Relaxed surfaces of VHf15O32 (P1)

Miller indices refer to the conventional cell with roughly a = 8.9 Å, b = 8.9 Å, c = 8.9 Å, alpha = 110.8°, beta = 107.3°, gamma = 110.3°. A slab's termination, or an adsorbate's site, needn't be the most stable one. Unless it was free, the lattice is the bulk crystal's, which may come from another functional.

A (01-2) slab (45 Hf, 96 O and 3 V atoms, net moment 3 μB), relaxed in r2SCAN with the first 60 atoms held:
144
Lattice="8.9191 0 0 0.1482 14.1603 0 0 0 28.5068" pbc="T T F"
Hf 4.164 0.816 11.789
O 7.133 4.509 11.835
Hf 4.227 7.932 11.766
O 5.007 2.785 11.855
O 1.798 4.578 11.854
O 5.084 9.898 11.882
O 1.849 11.651 11.863
O 7.208 11.885 11.933
O 2.263 1.482 12.119
O 2.332 8.561 12.117
O 0.17 6.799 12.185
O 0.245 13.909 12.188
O 4.862 6.083 12.529
Hf 6.996 2.486 12.585
Hf 7.074 9.651 12.619
O 4.696 13.16 12.575
O 0.191 2.802 12.756
O 0.252 9.895 12.775
Hf 7.162 6.228 12.87
V 7.477 13.28 12.96
Hf 1.01 0.952 13.733
Hf 1.038 7.986 13.734
O 3.589 4.28 13.788
O 3.62 11.319 13.828
O 4.171 1.056 13.939
Hf 1.315 4.415 13.866
O 4.332 8.116 13.903
Hf 1.429 11.418 13.932
O 7.833 0.973 13.962
O 2.161 6.336 13.968
O 7.844 8.096 13.961
O 2.168 13.392 14.07
O 8.368 5.061 14.229
O 8.465 12.185 14.201
O 6.153 3.199 14.3
O 6.227 10.336 14.305
Hf 4.259 13.215 14.636
Hf 4.166 6.138 14.662
O 6.24 6.295 14.746
O 2.055 9.529 14.724
O 6.371 13.377 14.687
O 1.934 2.62 14.756
Hf 4.223 2.721 15.05
Hf 4.293 9.77 15.049
Hf 7.032 4.479 15.795
Hf 7.14 11.565 15.78
O 0.66 0.759 15.931
Hf 7.302 0.847 15.981
O 0.707 7.691 15.988
Hf 7.388 7.891 16.004
O 8.159 2.813 16.097
O 4.925 4.566 16.079
O 1.364 4.799 16.149
O 8.23 9.86 16.071
O 1.438 11.584 16.05
O 5.022 11.653 16.069
O 5.408 1.476 16.333
O 5.486 8.557 16.334
O 3.32 6.824 16.404
O 3.394 13.874 16.4
O 3.965 8.607 7.538
O 3.668 1.812 7.591
O 4.114 5.57 7.701
O 6.337 7.322 7.705
O 3.826 12.171 7.65
O 6.032 14.106 7.962
V 4.719 7.181 8.114
Hf 4.142 14.127 8.332
Hf 4.304 3.524 8.427
O 6.303 2.929 8.485
O 6.483 10.113 8.472
Hf 4.416 10.534 8.474
Hf 6.701 0.99 9.476
Hf 7.161 8.137 9.55
O 0.521 11.476 9.649
O 1.091 1.014 9.655
O 0.433 4.383 9.665
O 7.747 6.266 9.749
O 0.597 8.135 9.734
Hf 7.289 11.558 9.726
O 7.98 13.489 9.685
Hf 7.213 4.305 9.799
O 5.076 7.85 9.771
O 4.761 1.081 9.886
O 2.993 3.368 9.937
O 5.215 4.739 9.945
O 3.083 10.222 9.98
O 5.271 11.82 9.952
O 3.181 13.389 10.34
O 7.84 2.433 10.524
Hf 1.026 6.206 10.478
Hf 1.087 13.338 10.453
O 3.029 6.447 10.647
O 7.814 9.799 10.632
Hf 1.106 2.692 10.722
Hf 1.151 9.83 10.765
Hf 3.889 4.53 11.505
Hf 3.925 11.595 11.521
O 6.607 7.857 11.706
O 6.434 0.605 11.83
Hf 1.221 2.809 16.776
O 7.733 6.077 16.807
Hf 1.31 9.538 16.794
O 8.01 13.163 16.769
O 3.336 2.75 16.991
O 3.421 9.845 16.97
Hf 1.562 13.353 17.088
V 1.652 6.308 17.272
O 6.626 4.201 17.945
O 6.725 11.325 17.91
Hf 4.287 0.946 17.984
Hf 4.375 8.02 17.951
O 7.027 0.958 18.138
Hf 4.422 4.281 18.08
Hf 4.487 11.375 18.052
O 7.054 8.052 18.175
O 2.366 8.042 18.441
O 2.352 0.845 18.538
O 0.305 2.696 18.575
O 0.337 9.777 18.561
O 2.613 11.969 18.597
O 2.565 4.845 18.656
O 5.115 6.224 18.697
O 5.212 13.308 18.69
Hf 7.294 6.034 18.768
O 0.396 6.378 18.806
Hf 7.37 13.116 18.759
O 0.47 13.468 18.834
O 5.012 2.58 19.104
O 5.081 9.703 19.082
Hf 7.303 2.637 19.309
Hf 7.354 9.731 19.307
O 7.961 4.563 20.136
O 8.03 11.67 20.133
Hf 1.097 1.159 20.204
Hf 1.159 4.802 20.174
Hf 1.139 8.247 20.177
Hf 1.236 11.876 20.173
O 8.046 1.336 20.579
O 8.109 8.458 20.597
O 1.644 2.961 20.88
O 1.73 10.042 20.851
O 1.611 6.491 21.089
O 1.687 13.54 21.113

A (2-10) slab (45 Hf, 96 O and 3 V atoms, net moment 3 μB), relaxed in r2SCAN with the first 66 atoms held:
144
Lattice="8.829 0 0 0.0604 14.1609 0 0 0 28.6692" pbc="T T F"
Hf 0.613 4.464 11.742
O 7.271 0.81 11.765
O 7.238 7.742 11.758
Hf 0.591 11.467 11.8
O 2.559 1.532 12.158
O 4.718 3.31 12.245
O 2.59 8.612 12.153
O 4.753 10.333 12.244
O 7.4 11.642 12.435
O 4.357 13.432 12.428
O 7.276 4.858 12.462
O 4.401 6.353 12.466
Hf 6.641 9.622 12.547
O 0.681 13.449 12.527
Hf 6.579 2.625 12.561
O 8.773 2.678 12.615
O 0.768 6.393 12.561
O 8.847 9.587 12.652
Hf 6.422 13.366 12.754
V 6.378 6.26 13.01
Hf 3.582 4.553 13.543
Hf 3.588 11.627 13.514
O 5.525 1.083 13.71
O 5.573 8.121 13.77
Hf 3.437 0.883 13.882
O 1.362 4.349 13.891
Hf 3.486 7.999 13.864
O 1.341 11.388 13.863
O 5.484 5.179 14.333
O 5.481 12.215 14.32
O 7.616 6.901 14.385
O 7.649 13.952 14.385
O 1.386 1.132 14.524
O 2.858 13.234 14.5
O 7.053 2.89 14.607
O 1.477 8.192 14.596
O 7.105 9.957 14.614
O 3.626 2.86 14.687
Hf 0.701 6.216 14.683
O 2.944 6.158 14.716
O 3.632 9.973 14.697
Hf 0.761 13.293 14.693
Hf 0.343 2.802 14.887
Hf 0.373 9.851 14.883
Hf 6.368 0.992 15.661
Hf 6.413 8.119 15.704
O 8.4 4.657 15.844
O 8.446 11.745 15.863
O 4.117 0.703 16.017
O 4.209 7.932 16.024
Hf 6.381 11.585 16
Hf 6.299 4.428 16.058
O 8.297 1.572 16.411
O 8.327 8.654 16.416
O 1.632 3.294 16.502
O 1.657 10.431 16.504
O 4.279 4.603 16.694
O 1.236 6.393 16.687
O 4.215 11.979 16.721
O 1.339 13.475 16.724
Hf 3.52 2.582 16.806
O 6.389 6.409 16.785
Hf 3.518 9.747 16.819
O 6.536 13.514 16.819
O 5.726 2.548 16.911
O 5.712 9.8 16.873
O 1.065 8.58 7.492
O 1.244 1.381 7.615
O 1.144 5.002 7.696
O 7.463 3.318 7.867
O 7.444 10.414 7.874
O 1.081 12.336 7.892
Hf 0.556 6.869 8.326
O 6.576 13.438 8.287
Hf 0.531 3.287 8.369
O 7.357 6.487 8.368
Hf 0.493 10.299 8.44
V 1.014 14.024 8.425
Hf 6.542 4.428 9.247
Hf 6.537 11.6 9.166
O 4.327 11.487 9.45
O 4.25 4.306 9.463
O 8.539 0.746 9.591
Hf 6.492 0.653 9.699
O 8.544 8.378 9.663
Hf 6.549 7.816 9.794
O 4.345 8.024 9.846
O 4.397 0.987 9.935
O 8.47 4.539 9.971
O 1.794 6.746 9.995
O 8.429 11.554 10.013
O 1.991 13.958 10.037
O 1.518 2.778 10.183
O 1.667 9.906 10.165
O 6.405 2.755 10.367
O 5.833 6.016 10.362
O 6.222 9.788 10.364
Hf 3.777 6.093 10.518
Hf 3.808 13.17 10.513
Hf 3.569 2.739 10.645
Hf 3.704 9.837 10.599
O 6.017 13.098 10.674
Hf 0.678 0.987 11.445
Hf 0.764 8.067 11.424
O 2.67 4.6 11.596
O 2.703 11.706 11.581
Hf 3.276 6.329 17.14
V 3.294 13.348 17.389
Hf 0.482 4.551 17.884
Hf 0.502 11.655 17.876
Hf 0.348 1.023 18.122
O 7.115 4.373 18.077
Hf 0.35 8.105 18.138
O 2.482 8.25 18.142
O 7.167 11.481 18.086
O 2.459 1.078 18.214
O 2.343 5.126 18.609
O 2.403 12.266 18.628
O 4.1 2.956 18.747
O 4.515 6.661 18.726
O 4.133 10.145 18.737
O 4.533 13.717 18.683
O 7.107 8.234 18.758
O 7.136 1.141 18.861
O 0.403 2.857 18.918
Hf 6.514 6.232 18.873
O 8.646 6.266 18.938
O 0.41 9.949 18.916
Hf 6.59 13.341 18.896
O 8.707 13.336 18.952
Hf 6.095 9.971 19.142
Hf 6.049 2.852 19.169
O 5.655 4.778 20.146
Hf 3.565 5.11 20.22
Hf 3.443 8.705 20.227
O 5.715 11.894 20.169
Hf 3.394 1.636 20.264
Hf 3.637 12.162 20.266
O 5.285 1.748 20.644
O 5.327 8.872 20.615
O 2.921 3.408 21.05
O 3.032 6.861 20.973
O 2.946 10.464 21.046
O 3.109 13.903 20.996

A (1-11) slab (30 Hf, 64 O and 2 V atoms, net moment 2 μB), relaxed in r2SCAN with the first 32 atoms held:
96
Lattice="10.0132 0 0 0.0923 10.105 0 0 0 25.343" pbc="T T F"
Hf 1.193 2.574 11.217
Hf 6.199 2.557 11.151
Hf 1.26 7.639 11.159
Hf 6.253 7.567 11.19
Hf 8.841 0.064 11.483
Hf 3.902 5.089 11.509
Hf 8.878 5.144 11.482
Hf 3.874 0.032 11.56
O 2.962 6.937 12.047
O 2.842 1.796 12.095
O 7.89 1.899 12.07
O 7.958 6.946 12.053
O 5.072 3.698 12.381
O 0.266 8.909 12.486
O 0.11 3.861 12.578
O 5.324 8.832 12.581
O 0.205 1.328 12.786
O 5.234 1.261 12.769
O 5.324 6.236 12.818
O 0.286 6.384 12.762
O 2.831 4.374 13.248
O 2.963 9.384 13.275
O 7.963 9.476 13.269
O 7.673 4.5 13.353
Hf 3.918 2.635 13.787
Hf 8.887 2.56 13.842
Hf 3.998 7.564 13.812
Hf 8.947 7.668 13.797
Hf 1.236 0.085 14.118
Hf 6.197 0.046 14.162
Hf 1.217 5.123 14.165
V 6.408 5.218 14.332
O 4.899 1.224 7.665
O 5.089 6.254 7.659
O 10.004 6.379 7.672
O 0.13 1.044 7.832
O 2.489 3.965 7.84
O 7.555 9.036 7.832
O 7.709 3.887 7.885
O 2.493 9.137 8.027
Hf 8.959 2.388 8.637
Hf 3.725 2.525 8.596
Hf 8.86 7.697 8.602
Hf 3.963 7.471 8.657
Hf 6.171 0.109 8.782
Hf 6.386 5.049 8.752
Hf 1.196 5.157 8.768
V 1.349 0 8.93
O 7.311 1.626 9.435
O 2.326 6.715 9.403
O 7.364 6.694 9.442
O 2.212 1.638 9.476
O 4.985 3.765 9.596
O 9.93 3.813 9.744
O 4.979 8.83 9.737
O 10.037 8.9 9.729
O 4.914 6.336 10.217
O 4.875 1.267 10.25
O 9.86 1.351 10.309
O 9.952 6.348 10.252
O 2.298 4.256 10.589
O 7.256 4.311 10.64
O 7.341 9.284 10.597
O 2.329 9.365 10.63
O 2.26 1.815 14.734
O 7.304 6.917 14.737
O 5.087 3.956 14.847
O 2.527 6.626 14.837
O 7.402 1.653 14.865
O 9.769 3.979 15.049
O 10.004 8.929 14.982
O 4.891 8.979 15.076
O 4.861 1.449 15.572
O 9.91 1.433 15.552
O 5.015 6.459 15.63
O 9.971 6.47 15.601
O 2.221 4.269 15.91
O 7.284 9.369 15.948
O 7.209 4.393 15.979
O 2.251 9.332 15.967
Hf 1.352 2.58 16.561
Hf 5.817 3.052 16.604
Hf 3.407 5.671 16.648
Hf 6.395 7.681 16.595
Hf 3.846 0.003 16.68
Hf 8.376 0.65 16.683
Hf 8.931 5.078 16.713
Hf 0.821 8.118 16.701
O 2.705 1.488 17.491
O 4.605 4.299 17.534
O 7.822 6.619 17.491
O 7.118 1.868 17.589
O 10.004 3.676 17.627
O 2.136 6.859 17.587
O 9.695 9.456 17.62
O 5.036 8.775 17.656

A (001) slab (30 Hf, 64 O and 2 V atoms, net moment 2 μB), relaxed in r2SCAN with the first 39 atoms held:
96
Lattice="8.7995 0 0 3.1173 8.3565 0 0 0 28.2872" pbc="T T F"
O 3.871 1.135 11.294
Hf 4.712 3.25 11.382
Hf 10.692 7.41 11.388
Hf 1.786 1.209 11.46
Hf 7.745 5.406 11.539
O 8.573 0.673 12.03
O 5.713 4.899 12.005
O 5.941 1.877 12.487
O 3.095 6.059 12.458
Hf 4.692 0.219 12.994
Hf 1.902 4.363 12.953
O 1.263 2.388 13.106
Hf 7.821 2.379 13.079
Hf 4.928 6.573 13.1
O 3.8 3.479 13.312
O 7.199 6.565 13.253
O 2.528 0.204 13.352
O 8.492 4.378 13.367
O 9.89 7.657 13.547
O 5.34 5.334 14.741
O 4.732 1.108 14.793
O 8.37 1.385 14.751
O 10.715 5.261 14.801
O 6.664 3.169 14.885
O 3.725 7.375 14.887
Hf 1.545 1.058 15.003
Hf 7.459 5.212 15.026
Hf 4.597 3.223 15.143
V 10.428 7.169 15.142
O 2.587 2.699 15.627
O 8.606 6.793 15.649
O 5.921 8.046 16.067
O 8.725 3.951 16.154
Hf 7.58 2.146 16.549
Hf 4.636 6.402 16.541
Hf 4.696 0.147 16.689
O 6.948 0.127 16.676
Hf 1.825 4.32 16.744
O 4.068 4.357 16.85
O 4.829 2.363 6.595
O 6.18 6.176 7.383
O 8.3 1.396 7.546
O 10.272 5.768 7.606
O 4.025 7.7 7.69
V 4.877 3.292 7.889
Hf 7.963 5.587 7.916
Hf 1.55 1.361 7.965
O 6.753 3.782 7.966
O 8.655 7.647 7.952
Hf 10.795 7.697 8.05
O 2.713 3.041 8.054
O 3.005 0.282 8.843
O 8.998 4.047 8.923
Hf 5.131 6.639 9.035
Hf 7.634 2.491 9.225
Hf 2.139 4.592 9.274
O 4.37 4.714 9.291
O 5.367 2.253 9.486
Hf 4.879 0.228 9.605
O 7.085 0.418 9.722
O 0.817 1.651 9.747
O 7.185 6.167 9.711
O 2.727 6.626 9.669
O 2.675 3.377 11.003
O 7.621 3.357 11.106
O 5.029 7.491 11.078
O 9.806 5.307 11.257
O 8.616 7.534 11.289
O 0.707 1.333 16.989
O 5.393 2.146 17.024
O 6.598 5.541 16.959
O 2.485 6.322 17.006
O 2.27 3.105 18.397
O 7.54 3.09 18.386
O 4.649 7.265 18.391
O 8.278 7.305 18.352
O 3.626 0.939 18.48
O 9.595 5.125 18.542
Hf 1.542 1.031 18.848
Hf 4.39 3.031 18.812
Hf 7.505 5.201 18.789
Hf 10.374 7.201 18.823
O 8.275 0.543 19.226
O 5.466 4.686 19.264
O 5.603 1.815 20.048
Hf 7.624 2.266 20.148
Hf 1.631 4.077 20.149
O 2.778 5.993 20.07
Hf 4.806 6.418 20.141
Hf 7.61 8.262 20.099
O 6.892 6.361 20.326
O 0.907 2.173 20.399
O 3.432 3.412 20.572
O 8.248 4.129 20.609
O 9.397 7.597 20.566
O 5.429 8.296 20.595
